Relaxed structures: RbCaInP2

Biaxial strain was applied to RbCaInP2 in the (001) plane. Positive strain is tensile. Indices refer to the conventional cell of the ordered crystal (P-4m2). The atoms and the rest of the lattice relaxed, so that the only stress is the imposed one.

RbCaInP2 (P-4m2), -2.4% biaxial strain in the (001) plane, relaxed in PBEsol (VASP):
{"group": "P-4m2", "cell": {"a": 4.51, "c": 7.896}, "sites": [["Ca", "1b", 0.5, 0.5, 0], ["In", "1a", 0, 0, 0], ["P", "2g", 0, 0.5, 0.811], ["Rb", "1d", 0, 0, 0.5]]}

RbCaInP2 (P-4m2), -1.2% biaxial strain in the (001) plane, relaxed in PBEsol (VASP):
{"group": "P-4m2", "cell": {"a": 4.565, "c": 7.844}, "sites": [["Ca", "1b", 0.5, 0.5, 0], ["In", "1a", 0, 0, 0], ["P", "2g", 0, 0.5, 0.8125], ["Rb", "1d", 0, 0, 0.5]]}

RbCaInP2 (P-4m2), +1.2% biaxial strain in the (001) plane, relaxed in PBEsol (VASP):
{"group": "P-4m2", "cell": {"a": 4.676, "c": 7.74}, "sites": [["Ca", "1b", 0.5, 0.5, 0], ["In", "1a", 0, 0, 0], ["P", "2g", 0, 0.5, 0.8157], ["Rb", "1d", 0, 0, 0.5]]}

RbCaInP2 (P-4m2), +2.4% biaxial strain in the (001) plane, relaxed in PBEsol (VASP):
{"group": "P-4m2", "cell": {"a": 4.731, "c": 7.689}, "sites": [["Ca", "1b", 0.5, 0.5, 0], ["In", "1a", 0, 0, 0], ["P", "2g", 0, 0.5, 0.8174], ["Rb", "1d", 0, 0, 0.5]]}

RbCaInP2 (P-4m2), +2.4% biaxial strain in the (001) plane, other dimensions held, relaxed in PBEsol (VASP):
{"group": "P-4m2", "cell": {"a": 4.731, "c": 7.791}, "sites": [["Ca", "1b", 0.5, 0.5, 0], ["In", "1a", 0, 0, 0], ["P", "2g", 0, 0.5, 0.8189], ["Rb", "1d", 0, 0, 0.5]]}
